Relaxed structures: Fm-3m VH2(111) on C2/m Zn2V2O7(021)

11 cells of VH2(111) on 2 of Zn2V2O7(021), with [2-31] along [11-2]; the film is strained by +0.1% and −0.8% in the plane and +0.2% along its normal. The learned potential PET-MAD placed the film on the substrate, for up to three pairs of terminations. DFT then relaxed up to 6 Å on each side of the interface, with the rest of the substrate held and the rest of the film rigid, and the same atoms of each slab alone.

The interface (88 H, 84 O, 68 V and 24 Zn atoms), relaxed in r2SCAN+rVV10:
264
Lattice="4.4267 6.4144 0 -8.4696 6.4144 0 0 0 43.2" pbc="T T F"
O -3.42 5.713 7.458
O 3.028 5.713 7.458
O -5.553 4.731 8.853
O 0.895 4.731 8.853
V -3.593 5.232 8.943
V 2.855 5.232 8.943
O -6.79 7.348 8.904
O -0.342 7.348 8.904
O -3.49 3.383 9.221
O -5.511 9.797 9.221
Zn 1.151 2.752 9.268
Zn -0.87 9.166 9.268
O -1.8 5.158 9.502
O -3.821 11.573 9.502
V -6.717 5.83 9.605
V -0.268 5.83 9.605
Zn -2.253 2.13 9.819
Zn -4.274 8.544 9.819
O -4.038 6.627 9.97
O 2.41 6.627 9.97
O -0.398 2.641 10.424
O -2.419 9.055 10.424
O -6.402 5.936 11.305
O 0.046 5.936 11.305
O -2.477 2.116 11.879
O -4.498 8.53 11.879
Zn -4.509 6.421 11.985
Zn 1.939 6.421 11.985
V -0.273 2.527 12.17
V -2.294 8.942 12.17
O 1.443 2.941 12.347
O -0.578 9.356 12.347
O -3.202 4.928 12.364
O 3.246 4.928 12.364
O -0.305 0.972 12.741
O -2.327 7.386 12.741
V -3.368 3.301 12.817
V -5.389 9.715 12.817
Zn -7.597 5.775 12.883
Zn -1.149 5.775 12.883
O -0.956 3.747 13.208
O -2.978 10.161 13.208
O -5.629 6.456 13.672
O 0.819 6.456 13.672
O -3.224 3.057 14.485
O -5.246 9.471 14.485
O -1.354 5.757 14.957
O -3.375 12.172 14.957
Zn -1.203 3.712 15.268
V -5.504 6.202 15.348
V 0.944 6.202 15.348
Zn -3.224 10.127 15.268
O 0 2.147 15.521
O -2.022 8.562 15.521
O -3.825 6.567 15.669
O 2.623 6.567 15.669
O -5.629 4.573 15.816
O 0.819 4.573 15.816
V -0.125 0.518 15.989
V -2.147 6.932 15.989
Zn 2.022 3.008 16.07
Zn 0 9.422 16.07
O -6.297 7.377 16.38
O 0.151 7.377 16.38
O -2.405 3.663 16.852
O -4.426 10.078 16.852
O 0 0.264 17.666
O -2.022 6.679 17.666
O 1.871 2.965 18.138
O -0.151 9.379 18.138
Zn -6.448 7.334 18.448
Zn 0 7.334 18.448
V -2.28 3.409 18.528
V -4.301 9.824 18.528
O -5.246 5.769 18.701
O 1.202 5.769 18.701
O -0.601 3.775 18.849
O -2.623 10.189 18.849
O -4.426 8.194 18.997
O 2.022 8.194 18.997
V -5.371 4.14 19.169
V 1.077 4.14 19.169
Zn -3.224 6.63 19.25
Zn 3.224 6.63 19.25
O -3.073 4.585 19.56
O -5.095 10.999 19.56
O -7.65 7.285 20.032
O -1.202 7.285 20.032
O 1.202 3.886 20.846
O -0.819 10.3 20.846
O -3.776 6.539 21.339
O 3.182 6.431 21.423
Zn -3.35 4.484 21.629
V -0.92 6.805 21.626
V -7.754 6.869 21.648
O -2.46 2.67 21.724
O -1.4 5.188 21.68
Zn 3.029 4.416 21.769
O -3.016 11.678 21.752
O -4.176 9.248 21.93
O 0.738 6.714 22.083
Zn -2.222 9.887 22.18
Zn -0.079 3.759 22.368
V -4.463 7.632 22.438
O -6.156 7.436 22.455
V 2.25 7.654 22.462
O -1.654 7.953 22.717
O -0.173 1.734 22.781
O 1.657 3.895 23.407
O -4.226 4.267 23.409
O -1.393 4.166 23.838
O -4.662 11.381 23.909
O -3.887 7.397 24.108
O -2.264 10.382 24.088
O 2.134 7.724 24.206
Zn -0.224 1.712 24.725
Zn -2.028 7.729 24.676
V 2.47 3.925 24.911
V -4.939 4.133 24.89
V -3.367 11.424 25.117
V -1.518 4.532 25.42
O -0.915 6.223 25.576
Zn 0.942 7.164 25.595
O -6.346 8.733 25.65
O -0.755 8.912 25.597
O -5.892 5.564 25.682
Zn -4.939 7.339 25.736
O 0.111 0.194 25.806
O -3.276 4.458 25.802
O -0.43 3.215 25.912
O 1.731 5.109 25.865
O -4.236 10.12 25.892
H -2.03 7.527 27.112
H -1.294 1.633 27.204
H -2.194 10.339 27.212
H -4.159 5.873 27.257
H 0.858 6.491 27.33
H -4.5 8.6 27.28
H 0.672 9.162 27.274
H 1.175 3.479 27.446
H -1.539 4.641 27.389
H 3.518 5.196 27.425
H -6.865 6.968 27.353
V -1.132 9.006 27.743
V -0.142 0.315 27.765
V -3.239 4.394 27.846
V -5.891 5.544 27.771
V -0.892 6.247 27.847
V -6.242 8.539 27.824
V -3.888 10.225 27.842
V -0.529 3.219 27.858
V 1.833 5.043 27.9
V -3.546 7.342 28.015
V 1.599 7.898 28.062
H 0.522 1.875 28.376
H -4.918 4.163 28.375
H 0.118 4.852 28.419
H -5.583 10.084 28.415
H -3.16 11.777 28.403
H -2.198 3.074 28.51
H -2.543 5.959 28.475
H 2.621 6.541 28.494
H -5.253 7.121 28.491
H -0.133 7.73 28.472
H -2.814 8.897 28.453
H -0.162 0.323 29.631
H -5.932 5.572 29.609
H -6.27 8.484 29.639
H -1.182 9.069 29.599
H -0.508 3.258 29.689
H -3.226 4.409 29.668
H 1.872 4.999 29.695
H -0.86 6.176 29.657
H -3.885 10.235 29.657
H -3.569 7.325 29.754
H 1.523 7.911 29.796
V 0.509 1.885 30.226
V -4.923 4.209 30.207
V -5.578 10.04 30.234
V -3.195 11.798 30.211
V -2.202 3.068 30.305
V 0.176 4.822 30.253
V -2.545 5.959 30.282
V 2.561 6.543 30.3
V -5.268 7.121 30.28
V -0.194 7.727 30.289
V -2.867 8.885 30.278
H -1.175 1.695 30.873
H 1.194 3.445 30.856
H -1.51 4.621 30.864
H -4.245 5.757 30.87
H 0.85 6.37 30.878
H -6.958 6.933 30.854
H -1.873 7.52 30.877
H -4.566 8.682 30.871
H 0.514 9.281 30.87
H -2.181 10.445 30.851
H -4.881 11.591 30.856
H 0.5 1.875 32.077
H -2.213 3.041 32.077
H -4.925 4.207 32.077
H 0.167 4.79 32.077
H -2.545 5.957 32.077
H 2.547 6.54 32.077
H -5.258 7.123 32.077
H -0.166 7.706 32.077
H -2.878 8.872 32.077
H -5.59 10.039 32.077
H -3.211 11.788 32.077
V -1.194 1.682 32.673
V 1.186 3.431 32.673
V -1.527 4.598 32.673
V 3.565 5.181 32.673
V -4.239 5.764 32.673
V 0.853 6.347 32.673
V -6.951 6.93 32.673
V -1.859 7.513 32.673
V -4.572 8.68 32.673
V 0.52 9.263 32.673
V -2.192 10.429 32.673
H -0.173 0.321 33.287
H -0.505 3.237 33.287
H -3.218 4.403 33.287
H 1.874 4.987 33.287
H -5.93 5.57 33.287
H -0.838 6.153 33.287
H -3.55 7.319 33.287
H 1.542 7.902 33.287
H -6.263 8.485 33.287
H -1.17 9.068 33.287
H -3.883 10.235 33.287
H -1.191 1.673 34.495
H 1.188 3.423 34.495
H -1.524 4.589 34.495
H 3.568 5.172 34.495
H -4.236 5.755 34.495
H 0.856 6.338 34.495
H -6.949 6.921 34.495
H -1.857 7.505 34.495
H -4.569 8.671 34.495
H 0.523 9.254 34.495
H -2.189 10.42 34.495
V -0.169 0.313 35.026
V -0.501 3.229 35.026
V -3.214 4.395 35.026
V 1.878 4.978 35.026
V -5.926 5.561 35.026
V -0.834 6.144 35.026
V -3.546 7.311 35.026
V 1.546 7.894 35.026
V -6.259 8.477 35.026
V -1.167 9.06 35.026
V -3.879 10.226 35.026
H 0.515 1.869 35.8
H -2.198 3.035 35.8
H -4.91 4.202 35.8
H 0.182 4.785 35.8
H -2.53 5.951 35.8
H 2.562 6.534 35.8
H -5.243 7.117 35.8
H -0.151 7.7 35.8
H -2.863 8.867 35.8
H -5.575 10.033 35.8
H -3.196 11.782 35.8

The strained slab of Fm-3m VH2(111) alone (88 H and 44 V atoms), relaxed in r2SCAN+rVV10:
132
Lattice="4.4267 6.4144 0 -8.4696 6.4144 0 0 0 22.4" pbc="T T F"
H -1.177 1.707 6.809
H 1.202 3.456 6.809
H -1.51 4.622 6.809
H 3.582 5.205 6.809
H -4.223 5.788 6.809
H 0.87 6.372 6.809
H -6.935 6.955 6.809
H -1.843 7.538 6.809
H -4.555 8.704 6.809
H 0.537 9.287 6.809
H -2.175 10.453 6.809
V -0.159 0.345 7.634
V -0.491 3.261 7.634
V -3.204 4.427 7.634
V 1.888 5.01 7.634
V -5.916 5.593 7.634
V -0.824 6.176 7.634
V -3.537 7.342 7.634
V 1.556 7.926 7.634
V -6.249 8.508 7.634
V -1.157 9.092 7.634
V -3.869 10.258 7.634
H 0.529 1.901 8.169
H -2.183 3.067 8.169
H -4.895 4.233 8.169
H 0.197 4.817 8.169
H -2.515 5.983 8.169
H 2.577 6.566 8.169
H -5.228 7.149 8.169
H -0.136 7.732 8.169
H -2.848 8.898 8.169
H -5.56 10.064 8.169
H -3.181 11.814 8.169
H -0.156 0.337 9.384
H -0.489 3.252 9.384
H -3.201 4.419 9.384
H 1.891 5.002 9.384
H -5.914 5.585 9.384
H -0.822 6.168 9.384
H -3.534 7.334 9.384
H 1.558 7.917 9.384
H -6.246 8.501 9.384
H -1.154 9.084 9.384
H -3.866 10.25 9.384
V 0.532 1.894 9.993
V -2.18 3.06 9.993
V -4.893 4.226 9.993
V 0.199 4.809 9.993
V -2.513 5.976 9.993
V 2.579 6.559 9.993
V -5.226 7.142 9.993
V -0.134 7.725 9.993
V -2.846 8.891 9.993
V -5.558 10.057 9.993
V -3.178 11.807 9.993
H -1.162 1.701 10.595
H 1.217 3.45 10.595
H -1.495 4.617 10.595
H -4.207 5.783 10.595
H 0.885 6.366 10.595
H -6.92 6.949 10.595
H -1.828 7.532 10.595
H -4.54 8.699 10.595
H 0.552 9.282 10.595
H -2.16 10.448 10.595
H -4.873 11.614 10.595
H 0.527 1.886 11.807
H -2.186 3.052 11.807
H -4.898 4.218 11.807
H 0.194 4.801 11.807
H -2.518 5.968 11.807
H 2.574 6.551 11.807
H -5.231 7.134 11.807
H -0.139 7.717 11.807
H -2.851 8.883 11.807
H -5.563 10.049 11.807
H -3.184 11.799 11.807
V -1.167 1.693 12.403
V 1.213 3.442 12.403
V -1.5 4.609 12.403
V -4.212 5.775 12.403
V 0.88 6.358 12.403
V -6.924 6.941 12.403
V -1.832 7.524 12.403
V -4.545 8.69 12.403
V 0.547 9.274 12.403
V -2.165 10.44 12.403
V -4.877 11.606 12.403
H -0.146 0.332 13.017
H -0.478 3.248 13.017
H -3.191 4.414 13.017
H 1.901 4.997 13.017
H -5.903 5.58 13.017
H -0.811 6.163 13.017
H -3.523 7.33 13.017
H 1.569 7.913 13.017
H -6.236 8.496 13.017
H -1.144 9.079 13.017
H -3.856 10.245 13.017
H -1.164 1.684 14.225
H 1.215 3.433 14.225
H -1.497 4.6 14.225
H -4.209 5.766 14.225
H 0.883 6.349 14.225
H -6.922 6.932 14.225
H -1.83 7.515 14.225
H -4.542 8.681 14.225
H 0.55 9.265 14.225
H -2.162 10.431 14.225
H -4.875 11.597 14.225
V -0.142 0.324 14.756
V -0.475 3.239 14.756
V -3.187 4.406 14.756
V 1.905 4.989 14.756
V -5.899 5.572 14.756
V -0.807 6.155 14.756
V -3.52 7.321 14.756
V 1.572 7.904 14.756
V -6.232 8.488 14.756
V -1.14 9.071 14.756
V -3.852 10.237 14.756
H 0.542 1.88 15.53
H -2.171 3.046 15.53
H -4.883 4.212 15.53
H 0.209 4.795 15.53
H -2.503 5.962 15.53
H 2.589 6.545 15.53
H -5.216 7.128 15.53
H -0.124 7.711 15.53
H -2.836 8.877 15.53
H -5.548 10.043 15.53
H -3.169 11.793 15.53
